Relaxed structures: Ti3Cd on amorphous SiO2

The learned potential PET-MAD made the oxide and the electrode by melting and quenching. DFT then relaxed the atoms toward forces of 0.1 eV/Å.

A periodic stack of oxide and electrode (Cd16O68Si34Ti49), relaxed in r2SCAN:
167
Lattice="10.5 0 0 0 10.5 0 0 0 25.0946" pbc="T T T"
O 9.094 3.273 0.275
O 2.964 5.087 0.462
O 5.316 6.181 0.459
O 5.447 10.134 0.493
Si 4.143 0.623 0.592
O 3.21 7.703 0.622
Si 0.312 7.63 0.705
O 9.192 7.796 0.744
O 7.942 0.305 0.782
O 0.62 6.054 0.924
O 2.874 10.281 1.119
O 7.689 5.577 1.18
O 0.983 3.461 1.29
Si 1.667 4.938 1.42
Si 9.949 3.032 1.623
O 4.44 1.805 1.67
Si 2.698 8.78 1.682
Si 8.299 6.94 1.798
O 1.102 8.499 1.836
O 9.769 1.498 2.146
Si 8.352 0.691 2.306
O 7.08 7.81 2.419
O 9.391 4.004 2.795
O 7.269 1.635 3.039
O 2.003 5.125 3.027
O 9.373 6.697 2.978
O 3.633 8.577 2.966
O 8.413 9.871 3.243
Si 4.192 1.937 3.28
O 2.786 2.702 3.497
Si 7.34 8.738 3.732
O 4.042 0.473 3.937
O 5.339 2.772 4.115
Si 2.101 3.986 4.181
Si 4.282 9.385 4.204
O 5.918 9.253 4.278
Si 9.47 4.025 4.402
Si 6.83 2.059 4.599
Si 9.408 6.96 4.571
O 0.548 3.553 4.696
O 8.229 3.11 4.932
O 8.094 7.875 4.891
O 0.291 7.582 5.051
O 9.23 5.438 5.156
O 3.559 8.862 5.502
O 2.826 4.248 5.617
Cd 1.331 0.115 5.949
Si 1.038 7.217 6.555
Ti 1.206 3.028 6.722
Ti 4.545 3.39 6.697
Ti 6.108 0.708 6.828
Cd 9.124 0.127 6.919
Ti 7.827 2.76 6.961
Ti 2.72 5.574 7.352
Ti 3.12 8.794 7.363
O 4.586 10.2 7.474
Ti 3.468 1.295 8.035
Ti 10.246 5.375 8.012
Ti 6.21 5.297 8.053
Cd 7.848 8.184 8.498
Ti 0.905 0.597 8.624
Ti 0.449 8.235 8.746
Ti 9.703 2.752 8.833
Ti 6.036 2.587 8.861
Ti 1.85 3.525 9.007
Ti 5.238 9.729 9.247
Ti 7.705 0.498 9.267
Ti 3.947 7.253 9.54
Ti 4.278 4.478 9.556
Ti 1.592 6.073 9.926
Ti 7.727 4.217 10.205
Ti 2.539 9.578 10.258
Ti 4.12 1.621 10.491
Ti 9.308 6.723 10.46
Ti 10.086 9.958 10.715
Cd 6.293 6.622 10.818
Ti 10.339 4.308 11.03
Ti 1.333 1.606 11.17
Ti 9.014 1.999 11.277
Ti 7.692 9.032 11.714
Ti 2.606 4.144 11.846
Ti 1 7.845 11.838
Ti 4.812 9.238 11.929
Ti 6.489 1.073 11.992
Ti 5.626 3.924 12.215
Ti 3.742 6.615 12.419
Ti 8.382 5.521 12.736
Ti 3.733 1.523 12.769
Ti 9.285 0.363 13.246
Ti 0.691 5.65 13.272
Cd 1.566 10.207 13.308
Ti 0.489 3.012 13.402
Ti 8.083 2.951 13.592
Ti 6.282 7.446 13.59
Ti 9.287 7.978 13.74
Ti 3.657 4.529 14.241
Ti 6.959 9.954 14.243
Ti 4.236 9.612 14.432
Ti 5.378 2.204 14.534
Ti 6.48 4.861 14.713
Cd 1.991 7.645 14.668
Ti 2.567 2.031 15.086
Ti 9.349 4.839 15.298
Cd 10.106 1.952 15.813
Cd 4.521 6.883 15.766
Cd 7.642 7.217 16.097
Cd 9.547 9.675 16.07
Cd 1.514 4.567 16.178
Cd 1.974 9.944 16.441
Cd 7.358 2.651 16.466
Cd 4.881 0.632 16.745
Cd 4.404 3.82 16.792
Cd 0.02 6.982 16.767
O 7.579 10.345 19.024
O 9.487 1.697 19.273
O 6.784 7.52 19.447
O 1.861 1.994 19.46
O 7.049 2.519 19.738
O 4.49 2.738 19.716
Si 8.031 1.228 19.856
O 1.409 5.927 19.93
Si 7.17 9.024 19.937
Si 0.337 2.095 20.079
O 5.926 4.968 20.073
Si 5.833 3.369 20.407
Si 3.117 2.323 20.477
Si 6.574 6.358 20.637
O 0.153 3.623 20.658
Si 1.368 4.646 21.003
O 3.179 7.517 21.08
O 8.356 8.857 21.083
O 6.149 9.709 21.056
O 0.401 1.003 21.246
O 2.659 3.691 21.233
Si 1.676 6.961 21.201
O 7.989 5.895 21.306
O 8.058 0.881 21.47
O 3.456 1.12 21.515
O 0.759 8.216 21.636
O 5.644 7.128 21.73
O 5.695 3.169 22.028
Si 7.512 9.933 22.018
O 1.41 5.709 22.261
Si 4.236 7.723 22.288
Si 0.35 0.737 22.811
Si 8.565 5.986 22.827
O 4.063 9.284 22.796
Si 3.331 0.248 22.884
O 8.045 3.053 22.965
Si 10.422 8.437 23.015
O 9.217 7.409 23.06
O 9.854 9.978 23.102
O 1.762 0.101 23.232
O 9.662 4.855 23.29
Si 6.512 2.902 23.406
O 10.487 2.156 23.515
O 3.826 6.691 23.47
O 7.232 9.611 23.571
Si 9.393 3.329 23.78
O 7.254 5.958 23.753
O 6.388 1.422 23.981
O 3.846 1.112 24.168
O 0.805 8.134 24.338
O 6.146 3.863 24.664
Si 6.781 0.092 24.79
Si 6.603 5.361 25.088
Si 3.808 6.391 25.051

A periodic stack of oxide and electrode (Cd16O68Si34Ti49), relaxed in r2SCAN:
167
Lattice="10.5 0 0 0 10.5 0 0 0 26.8424" pbc="T T T"
O 6.769 7.448 0.184
O 5.295 5.242 0.403
Si 3.412 8.34 0.451
Si 5.146 3.679 0.8
O 6.659 3.102 0.949
O 7.315 9.993 0.874
O 9.302 3.908 0.989
Si 0.212 4.737 1.026
Si 5.782 6.606 1.133
O 1.527 3.811 1.231
O 2.569 9.402 1.323
O 4.477 7.54 1.381
Si 8.08 3.134 1.748
O 2.43 1.506 1.964
O 8.552 1.6 1.965
O 4.139 3.565 2.075
Si 7.906 0.132 2.224
Si 2.579 3.088 2.231
O 0.106 5.788 2.262
O 6.633 6.193 2.453
Si 2.376 10.483 2.502
O 8.989 9.6 2.823
O 7.736 3.873 3.156
O 0.964 10.237 3.228
O 6.684 0.293 3.264
O 3.577 10.315 3.565
O 2.188 3.518 3.734
Si 7.333 5.361 3.661
Si 10.304 6.267 3.781
Si 10.235 9.402 3.837
O 0.117 7.84 3.931
O 8.729 6.04 4.144
O 4.88 7.515 4.316
O 0.821 5.485 4.795
Si 6.576 0.398 4.871
O 6.219 5.287 4.861
Si 2.116 4.52 4.987
Si 3.737 0.338 5.088
O 5.16 1.128 5.192
O 3.509 5.342 5.153
Si 4.891 6.141 5.228
O 9.823 9.938 5.312
O 7.863 1.179 5.435
O 2.487 1.188 5.526
O 10.491 1.965 5.502
O 6.463 9.368 5.49
Si 5.12 8.476 5.628
Si 9.375 0.873 5.965
O 3.878 9.455 5.969
O 1.95 3.59 6.32
Si 1.375 1.967 6.465
O 5.033 7.125 6.63
O 9.349 0.899 7.583
Cd 10.01 4.703 7.985
Cd 0.422 7.79 7.968
Cd 5.433 2.53 8.298
Ti 2.263 3.403 8.493
Ti 3.748 7.779 8.6
Cd 5.997 10.184 8.649
Ti 0.53 1.131 8.814
Ti 3.218 0.709 9.019
Ti 8.246 1.79 9.026
Cd 7.351 4.561 9.076
Cd 8.821 9.266 9.434
Ti 4.447 4.912 9.603
Ti 1.796 5.845 9.565
Ti 6.157 7.451 9.726
Ti 1.645 9.073 10.155
Ti 9.115 6.53 10.307
Ti 10.264 3.819 10.599
Ti 4.231 9.586 10.909
Ti 7.11 0.213 11.149
Ti 2.492 3.74 11.132
Ti 3.712 6.84 11.144
Ti 9.727 1.103 11.181
Ti 4.819 2.182 11.193
Ti 2.102 0.947 11.465
Ti 6.467 5.433 11.592
Ti 7.814 2.841 11.728
Ti 7.516 7.932 11.972
Ti 0.863 6.242 12.094
Ti 10.067 8.95 12.08
Ti 2.347 8.808 12.836
Ti 8.97 5.524 12.955
Ti 5.518 0.138 13.144
Ti 4.275 4.67 13.105
Ti 10.174 2.852 13.214
Ti 5.013 7.671 13.15
Ti 8.356 0.623 13.673
Ti 1.805 4.061 13.721
Ti 6.147 2.788 13.771
Ti 3.517 1.786 13.876
Cd 0.733 0.288 14.108
Ti 6.638 5.631 14.277
Ti 2.622 6.666 14.375
Ti 9.97 7.731 14.476
Ti 7.176 8.667 14.501
Ti 4.063 9.362 15.013
Ti 8.501 3.261 15.178
Ti 0.117 5.331 15.387
Ti 6.147 0.928 15.601
Ti 3.56 3.935 15.675
Ti 0.755 2.565 15.851
Ti 5.038 6.878 15.955
Ti 1.627 8.812 15.975
Ti 9.17 9.714 16.047
Ti 8.129 6.695 16.276
Ti 6.304 3.819 16.379
Cd 3.277 1.201 16.777
Cd 2.355 6.081 17.198
Cd 6.638 9.047 17.349
Ti 10.328 7.523 17.406
Cd 8.317 1.55 17.45
Cd 0.597 0.346 17.749
Cd 9.119 4.422 17.684
Cd 3.762 8.751 17.885
Cd 4.235 3.648 18.402
Cd 6.242 5.956 18.433
O 10.409 7.543 19.531
O 0.886 2.172 20.314
O 0.313 4.935 20.505
Si 0.536 8.715 20.626
O 1.648 9.95 20.587
Si 10.279 6.429 20.815
Si 0.235 3.432 21.153
O 9.668 9.405 21.154
Si 1.514 0.97 21.26
O 9.185 3.08 21.35
O 8.786 6.376 21.447
O 0.796 7.431 21.665
O 2.833 1.699 21.901
O 6.593 2.862 21.967
O 3.666 7.012 22.173
O 8.271 0.729 22.262
Si 8.11 2.314 22.268
O 6.46 7.54 22.291
O 0.443 0.75 22.473
Si 9.594 10.346 22.464
O 1.054 3.499 22.565
O 3.486 4.386 22.571
Si 7.731 6.585 22.674
Si 2.594 3.04 22.842
Si 4.989 7.586 22.99
O 7.029 5.22 23.12
Si 3.442 5.83 23.333
Si 6.7 3.691 23.401
O 4.717 9.077 23.541
O 8.105 2.925 23.807
O 9.56 9.558 23.841
O 8.544 7.156 23.941
O 4.778 6.4 24.144
O 2.954 2.594 24.351
O 5.475 3.432 24.381
O 2.205 5.796 24.381
Si 9.508 8.204 24.7
O 4.882 0.862 24.81
O 0.484 7.625 24.893
Si 4.418 2.381 25.017
Si 5.076 9.777 24.956
O 6.62 9.431 25.281
Si 1.409 6.522 25.61
O 4.158 9.181 26.134
O 8.926 8.57 26.158
O 0.464 5.506 26.457
O 4.35 2.782 26.562
O 2.432 7.247 26.621
Si 7.399 8.859 26.58

A periodic stack of oxide and electrode (Cd16O68Si34Ti49), relaxed in r2SCAN:
167
Lattice="10.5 0 0 0 10.5 0 0 0 27.556" pbc="T T T"
O 5.226 1.777 0.209
O 8.291 8.704 0.884
Si 9.699 7.906 0.987
O 3.158 0.567 1.216
Si 6.8 9.222 1.161
Si 5.817 1.63 1.699
O 0.126 8.996 1.697
O 6.638 0.242 1.803
O 9.931 6.531 1.859
O 6.282 8.103 2.177
O 6.443 3.042 2.306
O 1.038 0.704 2.469
O 2.053 6.335 2.5
O 4.226 4.692 2.621
Si 2.645 1.016 2.727
O 4.503 1.894 2.77
Si 0.077 10.029 2.914
Si 0.507 5.974 2.957
Si 5.072 3.43 3.174
O 0.447 4.367 3.188
Si 3.412 5.951 3.304
O 9.119 0.126 3.414
O 2.238 2.468 3.446
O 4.443 7.157 3.568
Si 5.96 7.707 3.673
O 3.193 10.397 3.812
Si 0.901 3.119 4.132
O 0.669 9.273 4.21
O 0.139 6.619 4.392
O 6.96 6.609 4.37
O 10.017 2.322 4.466
O 6.165 9.038 4.591
Si 9.054 1.044 4.779
O 5.249 3.626 4.754
O 2.924 5.557 4.774
O 7.502 1.429 5.22
Si 3.483 10.359 5.407
O 4.64 1.031 5.569
O 1.518 3.521 5.6
Si 0.586 9.667 5.772
O 9.814 0.187 5.962
Si 7.298 6.431 5.971
Si 10.482 6.732 5.992
Si 2.33 4.832 6.066
O 4.197 9.054 6.133
O 2.007 10.412 6.136
Si 6.153 1.248 6.171
Si 5.834 8.993 6.196
Si 5.311 4.028 6.329
O 8.896 6.349 6.284
O 6.466 5.135 6.476
O 0.288 8.249 6.51
O 1.159 5.799 6.693
O 6.595 7.686 6.762
O 3.794 4.499 6.872
O 6.41 10.328 6.957
O 5.904 2.645 7.051
Cd 0.414 1.496 8.696
Cd 8.868 3.626 9.192
Ti 4.294 5.461 9.288
Cd 3.593 8.568 9.26
Ti 5.742 2.646 9.378
Cd 0.338 7.1 9.54
Ti 5.87 0.055 9.814
Ti 1.529 4.361 9.94
Cd 9.066 9.715 9.924
Ti 7.908 6.886 10.015
Ti 3.323 1.493 10.156
Cd 1.313 9.795 10.741
Ti 6.602 4.615 10.769
Ti 8.088 1.664 11.187
Ti 2.629 6.641 11.225
Ti 5.363 7.201 11.178
Ti 0.486 2.268 11.277
Ti 3.784 3.999 11.376
Ti 9.646 4.951 11.47
Ti 4.16 9.751 11.841
Ti 5.412 1.771 11.915
Ti 7.027 9.325 11.886
Ti 10.472 7.506 12.403
Ti 7.679 6.603 12.617
Ti 1.394 4.533 12.892
Ti 9.705 10.325 12.866
Ti 2.649 1.899 13.033
Cd 7.655 3.719 13.239
Cd 5.028 5.336 13.399
Ti 1.937 9.767 13.529
Ti 10.17 2.39 13.74
Ti 7.31 0.643 13.892
Ti 2.656 6.961 13.941
Ti 5.262 8.195 13.9
Ti 9.802 5.64 14.408
Ti 8.438 8.414 14.421
Ti 4.391 0.35 14.506
Ti 5.598 2.76 14.826
Ti 0.454 8.268 15.031
Ti 3.009 3.784 15.217
Ti 6.97 5.55 15.611
Ti 1.586 1.076 15.691
Ti 9.388 0.099 15.763
Ti 8.139 2.747 15.921
Ti 3.139 8.824 15.954
Ti 0.229 3.607 16.059
Ti 4.423 6.315 16.076
Ti 6.486 8.299 16.229
Ti 6.575 0.57 16.317
Ti 1.596 6.057 16.267
Ti 8.994 6.958 16.761
Ti 4.1 1.692 16.955
Ti 5.256 3.987 17.275
Ti 2.14 3.49 17.72
Ti 9.9 1.518 17.818
Cd 0.493 8.835 17.823
Cd 8.537 4.431 18.108
Ti 6.523 6.583 18.144
Cd 4.914 9.462 18.223
Ti 8.093 9.464 18.155
Cd 2.31 0.36 18.491
Cd 3.399 6.066 18.648
Cd 6.98 2.047 18.663
Cd 0.368 5.863 18.812
Cd 4.215 2.479 19.637
O 8.073 9.848 20.012
Si 0.585 9.143 20.399
O 0.465 0.259 20.879
O 7.252 7.558 20.956
O 2.02 8.7 21.118
Si 8.293 8.837 21.232
O 9.867 8.422 21.309
O 2.978 6.287 21.584
O 4.69 8.19 21.612
O 5.515 5.654 21.671
Si 5.984 7.206 21.894
Si 3.099 7.885 21.938
O 1.215 2.475 22.042
O 3.513 3.816 22.2
Si 0.718 0.946 22.298
Si 4.067 5.329 22.335
O 7.837 9.403 22.714
Si 2.127 3.424 22.974
O 1.742 0.149 23.338
O 9.985 0.812 23.407
O 1.329 4.772 23.427
O 6.433 7.373 23.446
O 2.875 8.007 23.55
O 4.181 5.777 23.903
Si 7.214 8.674 24.02
O 2.538 2.664 24.335
Si 0.548 0.121 24.482
Si 3.435 6.999 24.695
O 10.284 6.377 24.813
O 6.132 9.59 24.824
Si 1.028 5.338 24.932
O 0.246 9.136 25.024
O 8.346 8.172 25.066
O 2.246 6.254 25.51
Si 9.874 7.825 25.45
O 0.797 1.198 25.687
Si 1.707 2.558 25.721
O 4.325 7.868 25.729
O 0.886 3.979 25.864
Si 5.076 9.279 26.021
O 3.997 10.483 26.267
O 2.8 2.34 26.887
O 10.098 7.591 27.029
Si 3.759 1.141 27.388
O 5.922 9.15 27.387
